Relaxed structures: amorphous Fe76Co14P10

A learned potential made each cell by melting and quenching, and DFT then relaxed it at 0 K.

A cell of the glass, with its volume free (14 Co, 76 Fe and 10 P atoms), relaxed in r2SCAN:
100
Lattice="10.5993 0 0 0 10.5993 0 0 0 10.5993" pbc="T T T"
Fe 0.212 7.117 0.056
Fe 2.534 0.857 0.535
Co 8.524 8.482 0.529
Fe 6.919 2.014 0.845
Fe 10.476 4.571 0.904
Co 2.544 5.085 0.89
Fe 6.591 6.653 1.138
Fe 4.091 9.485 1.197
Fe 6.572 9.982 1.244
Fe 4.078 6.898 1.476
Fe 0.516 1.94 1.56
Fe 5.1 4.428 1.638
Fe 1.861 8.858 1.622
Fe 9.121 0.203 1.666
Fe 4.865 1.353 1.66
Fe 7.738 4.512 1.773
Fe 9.145 6.498 1.772
Fe 2.989 2.927 2.043
Co 10.148 8.604 2.176
Fe 8.95 2.6 2.261
Fe 1.081 6.492 2.284
P 5.425 8.346 2.603
P 3.024 0.346 2.695
Fe 7.674 8.519 2.935
Fe 0.729 10.574 2.892
Fe 1.019 3.963 3.034
Fe 3.199 5.441 3.108
Fe 6.217 2.811 3.151
Fe 7.395 0.646 3.297
P 7.719 6.118 3.456
Fe 3.262 7.941 3.613
Fe 5.102 10.315 3.608
Fe 9.455 4.542 3.823
Fe 5.549 6.496 3.818
Fe 1.784 1.826 4.106
Co 4.186 1.951 4.079
P 4.927 4.351 4.128
Fe 9.677 7.084 4.105
Fe 0.993 8.492 4.113
Fe 10.086 1.714 4.19
Fe 9.276 9.636 4.307
P 7.983 2.547 4.47
Fe 1.27 6.07 4.645
Fe 2.798 3.879 4.882
Fe 3.016 10.19 4.912
Fe 7.092 4.642 5.216
Fe 7.479 7.517 5.282
Fe 6.814 9.899 5.351
Fe 3.707 6.114 5.503
Fe 4.925 8.323 5.529
Fe 0.654 10.469 5.514
Fe 0.71 3.707 5.644
Co 5.144 0.817 5.839
Fe 8.707 0.77 6.007
Fe 2.351 8.152 6.096
Fe 9.134 3.265 6.197
Fe 4.725 3.427 6.163
Fe 9.715 5.529 6.17
Fe 2.819 1.552 6.352
Fe 10.434 7.906 6.379
Fe 6.829 2.468 6.685
P 8.45 9.098 6.724
Fe 5.82 6.052 6.753
Fe 1.561 5.823 6.946
Fe 0.423 1.749 6.993
Fe 8.125 6.727 7.414
Co 6.291 8.437 7.517
Fe 4.238 9.957 7.497
Co 1.817 10.06 7.535
P 3.717 5.191 7.675
Fe 6.942 0.181 7.841
Co 2.347 3.417 7.757
Fe 10.024 10.3 7.945
Co 4.756 1.816 7.988
Fe 3.789 7.519 8.011
Fe 7.951 4.383 8.098
Fe 8.821 1.938 8.196
Co 5.563 4.125 8.286
Fe 10.556 3.849 8.355
P 10.283 6.234 8.355
Fe 1.21 7.996 8.492
Fe 2.662 1.316 8.823
Fe 9.174 8.285 8.929
P 6.683 2.262 9.142
Fe 6.568 6.597 9.229
Fe 1.884 5.413 9.26
Fe 0.247 1.422 9.598
P 6.884 9.102 9.629
Co 2.853 9.65 9.639
Fe 8.361 0.293 9.949
Fe 5.114 0.395 9.911
Fe 4.434 5.654 9.991
Co 4.919 8.187 10
Fe 8.709 5.715 10.111
Fe 4.234 2.941 10.27
Fe 6.623 4.327 10.325
Fe 8.932 3.012 10.395
Co 1.571 3.206 10.392
Co 2.546 7.484 10.431
Fe 0.309 9.682 10.407

A cell of the glass, with its volume free (14 Co, 76 Fe and 10 P atoms), relaxed in r2SCAN:
100
Lattice="10.5952 0 0 0 10.5952 0 0 0 10.5952" pbc="T T T"
Co 5.216 0.266 0.128
Fe 4.517 8.533 0.179
Fe 0.578 9.497 0.256
Fe 1.366 1.807 0.434
Fe 6.572 6.972 0.542
Fe 7.669 4.097 0.581
Fe 7.398 1.21 0.707
Fe 0.287 4.416 0.75
Fe 8.903 6.087 0.865
Fe 8.883 8.533 0.87
Fe 3.829 1.789 1.108
Fe 0.468 7.047 1.33
Fe 4.84 4.569 1.354
Fe 2.567 5.88 1.379
Co 6.412 9.221 1.623
P 8.799 2.65 1.796
Fe 9.79 0.577 1.851
Fe 2.377 8.56 1.908
Fe 2.327 3.439 2.052
Co 4.063 10.018 2.233
Fe 4.798 7.219 2.275
Fe 1.869 0.627 2.464
Fe 6.616 3.047 2.512
Fe 5.971 0.763 2.647
Fe 6.895 5.555 2.618
Fe 0.081 9.158 2.646
Fe 0.169 2.616 2.837
Fe 8.933 4.493 3.11
Co 9.35 7.03 3.065
P 7.15 7.689 3.095
Fe 0.741 4.958 3.181
Fe 8.333 9.795 3.256
Fe 4.081 2.473 3.368
Fe 3.268 5.254 3.578
P 5.306 4.362 3.733
Fe 1.319 7.184 3.682
Fe 8.412 1.917 3.937
Fe 5.558 9.213 4.058
Fe 3.575 7.928 4.223
Fe 10.505 0.587 4.33
Fe 1.775 9.501 4.328
Co 3.871 0.332 4.433
Fe 1.913 2.809 4.439
P 7.019 0.315 4.737
Fe 5.668 6.455 4.701
Co 5.794 2.134 4.918
Fe 10.057 8.561 4.923
Fe 8.211 6.174 5.029
Fe 7.12 4.087 5.067
P 10.4 6.163 5.115
Fe 9.955 3.642 5.267
Fe 7.498 8.472 5.306
Fe 1.721 5.024 5.504
P 1.937 0.789 5.646
Fe 4.052 4.014 5.644
P 3.553 6.403 5.991
Fe 8.822 10.479 6.061
Fe 3.218 9.405 6.349
Co 7.818 2.17 6.406
Fe 1.427 7.522 6.362
Fe 5.22 8.088 6.443
Fe 5.721 10.511 6.439
Fe 3.984 1.599 6.545
Fe 0.444 9.965 6.691
Fe 1.597 2.773 6.856
P 7.147 6.815 6.97
Fe 9.459 7.523 7.034
Fe 8.174 4.688 7.201
Fe 5.288 5.558 7.273
Fe 5.799 3.113 7.401
Fe 0.273 5.15 7.444
Fe 9.804 2.755 7.64
Fe 7.296 9.124 7.618
Fe 2.889 4.708 7.736
Co 2.385 0.467 7.954
Co 3.437 7.474 8.136
Co 8.543 0.742 8.333
Co 1.43 8.805 8.478
Fe 4.467 9.752 8.485
Fe 6.155 0.972 8.575
Fe 9.58 9.197 8.706
Fe 5.784 7.568 8.812
Fe 7.712 2.891 8.937
Fe 0.386 0.762 8.962
Fe 3.701 1.919 9.114
Fe 1.091 3.298 9.11
P 4.664 4.179 9.056
Fe 8.163 7.138 9.151
Fe 6.676 5.178 9.333
Fe 9.398 4.775 9.355
Co 1.608 5.63 9.553
Fe 10.509 7.154 9.571
Fe 7.013 9.444 9.949
Fe 4.228 6.172 10.053
Fe 9.649 2.362 10.294
Co 2.318 7.759 10.336
P 9.127 0.013 10.37
Fe 5.73 2.724 10.394
Co 2.986 3.855 10.466
Fe 2.774 10.378 10.452

A cell of the glass, with its volume free (14 Co, 76 Fe and 10 P atoms), relaxed in r2SCAN:
100
Lattice="10.5954 0 0 0 10.5954 0 0 0 10.5954" pbc="T T T"
Fe 2.915 3.905 0.049
Co 9.13 10.525 0.081
Fe 0.219 3.775 0.323
Co 2.777 8.375 0.269
Fe 5.195 7.424 0.556
Co 7.278 9.344 0.595
Fe 0.937 9.795 0.567
Fe 6.603 2.699 0.69
Fe 2.097 1.619 0.809
Fe 1.395 5.953 0.796
P 5.792 0.542 1.032
Fe 9.276 5.972 1.282
Fe 3.57 10.451 1.315
Fe 6.665 5.13 1.589
Fe 4.35 2.764 1.674
Fe 8.648 3.596 1.839
Fe 4.008 5.305 1.796
Fe 10.472 1.627 1.878
Fe 7.474 7.527 1.954
Fe 7.919 0.924 2.139
Fe 9.59 9.487 2.133
Fe 1.928 3.606 2.194
Fe 0.81 7.704 2.363
Co 3.288 7.787 2.435
Co 5.666 9.168 2.43
P 5.348 6.942 2.788
Fe 1.408 10.265 2.938
Fe 10.551 4.692 2.969
Co 5.248 1.08 3.117
Fe 2.795 1.544 3.339
Fe 6.643 2.994 3.303
Fe 2.155 5.802 3.294
P 9.309 7.261 3.324
P 3.76 9.756 3.468
Fe 8.252 5.216 3.768
Co 3.678 3.885 3.874
Fe 9.784 0.635 3.985
P 8.995 2.903 4.022
Fe 5.777 5.046 3.98
Fe 8.009 9.311 3.98
Fe 0.782 2.706 4.291
Fe 10.439 8.943 4.404
Co 7.569 1.068 4.663
Fe 6.467 7.528 4.661
Fe 2.252 8.489 4.705
Fe 0.486 6.515 4.81
Fe 3.985 6.554 4.758
Fe 5.786 10.073 4.797
Co 3.58 0.161 5.365
Fe 1.159 0.387 5.444
Fe 5.25 1.888 5.42
P 2.866 2.51 5.448
Fe 9.884 4.425 5.653
Fe 8.89 7.312 5.718
Fe 7.235 3.336 5.806
Fe 2.222 4.918 5.758
P 7.042 5.621 5.844
Fe 4.771 4.219 6.033
Fe 9.508 2.044 6.239
Fe 4.599 8.433 6.185
Fe 7.188 9.192 6.441
Fe 9.374 10.138 6.361
P 2.346 7.171 6.633
Fe 0.516 8.539 6.65
Co 1.207 3.147 6.801
Fe 7.182 0.927 6.939
Fe 0.281 6.04 7.201
Co 2.501 9.6 7.218
Co 4.171 6.176 7.271
Fe 3.178 1.471 7.43
Fe 6.646 7.204 7.4
Fe 0.722 0.899 7.672
Fe 8.563 5.373 7.657
Fe 5.071 10.429 7.656
Fe 5.487 2.409 7.856
Fe 6.232 4.774 7.943
Fe 9.219 7.768 8.091
Fe 3.657 3.922 8.239
Fe 7.783 2.955 8.266
Fe 9.055 0.905 8.454
Fe 10.148 3.486 8.452
Fe 3.881 8.286 8.608
Fe 1.604 4.984 8.849
Fe 7.579 9.362 8.826
Co 10.515 9.633 8.854
Co 1.86 2.499 9.128
P 5.391 6.506 9.132
Fe 1.298 7.662 9.07
Fe 2.584 10.485 9.376
Fe 6.767 0.973 9.517
Fe 10.08 5.889 9.583
Fe 4.29 1.733 9.904
Fe 7.541 6.889 9.948
P 0.291 1.239 9.998
Fe 3.346 6.177 9.975
Fe 8.142 4.51 10.131
Fe 5.053 9.671 10.087
Fe 5.32 4.39 10.181
Fe 8.841 2.253 10.476
Fe 9.641 8.111 10.565

A cell of the glass, with its volume free (14 Co, 76 Fe and 10 P atoms), relaxed in r2SCAN:
100
Lattice="10.5788 0 0 0 10.5788 0 0 0 10.5788" pbc="T T T"
Fe 8.332 4.055 0.201
Co 3.858 9.636 0.322
Fe 8.977 10.24 0.436
Fe 5.823 4.022 0.485
Fe 0.686 0.505 0.723
P 9.535 2.043 0.706
Fe 3.503 3.359 0.845
Fe 7.25 1.881 0.943
Fe 0.155 5.172 0.891
Co 9.896 7.745 1.11
Fe 6.331 6.334 1.313
Fe 1.791 9.191 1.424
Fe 3.094 1.004 1.538
Fe 0.977 2.895 1.599
Fe 3.74 7.397 1.613
Fe 5.837 8.777 1.552
Fe 5.372 0.41 1.898
Fe 2.389 5.262 1.902
Fe 8.895 5.83 2.218
P 7.581 10.381 2.259
Fe 5.138 2.66 2.355
P 7.005 4.131 2.388
Fe 1.048 7.172 2.545
Fe 7.869 8.155 2.591
Co 10.156 9.475 2.629
Fe 9.132 3.481 2.737
Fe 9.607 1.151 2.826
Fe 4.65 5.098 2.766
Fe 3.666 9.414 3.134
Fe 1.446 0.71 3.208
Fe 2.783 2.952 3.166
Fe 7.023 1.68 3.45
Co 0.556 5.022 3.447
Fe 5.399 7.475 3.513
Fe 7.186 5.894 3.869
Fe 4.252 1.055 3.98
Fe 3.062 7.1 4.012
Fe 9.503 7.314 4.126
Fe 6.041 9.817 4.105
Fe 0.48 2.84 4.308
Fe 1.046 8.927 4.287
Fe 8.536 10.114 4.516
Fe 2.684 4.792 4.575
Co 7.047 3.812 4.825
Fe 4.712 3.193 4.889
P 7.339 7.99 4.855
Fe 8.85 2.1 5.024
Fe 9.314 4.674 5.003
P 2.547 10.577 5.053
Co 0.896 6.76 5.24
Fe 5.048 5.663 5.269
Fe 0.224 0.449 5.403
Fe 2.4 2.316 5.646
Fe 6.484 1.351 5.708
Fe 4.938 8.054 6.152
Fe 4.531 10.543 6.205
Fe 9.329 8.52 6.311
Fe 7.343 6.146 6.443
Fe 2.948 6.545 6.365
Fe 0.988 4.667 6.454
Fe 6.896 9.473 6.53
Fe 2.502 8.907 6.581
Co 3.596 4.232 6.745
P 9.764 6.188 6.672
Co 8.882 0.405 6.907
Fe 10.362 2.558 6.958
Fe 6.061 4.002 6.998
P 7.92 2.397 7.169
Fe 2.103 0.644 7.393
P 0.323 9.65 7.463
Fe 4.299 2.002 7.6
Fe 0.929 7.395 7.746
Fe 4.928 6.097 7.877
Fe 8.636 4.372 7.97
Fe 6.432 0.695 8.082
Fe 1.927 3.091 8.079
P 6.685 7.807 8.164
Co 8.753 7.046 8.373
Fe 2.522 5.561 8.452
Co 3.327 7.793 8.61
Fe 4.282 10.126 8.576
Fe 8.252 9.608 8.668
Fe 0.117 5.369 8.865
Fe 0.005 0.648 9.027
Fe 6.562 2.968 9.101
Co 4.31 3.866 9.078
Co 8.506 1.659 9.244
Fe 6.782 5.588 9.335
Fe 1.927 9.594 9.302
Fe 0.049 3.018 9.597
Fe 10.312 8.599 9.617
Fe 2.5 1.578 9.802
Fe 5.226 7.808 9.965
Co 1.903 4.309 10.212
Co 6.423 10.25 10.248
Fe 4.918 1.571 10.302
P 8.984 6.156 10.318
Fe 4.105 5.713 10.525
Fe 1.793 7.119 10.455
Fe 7.676 8.031 10.497
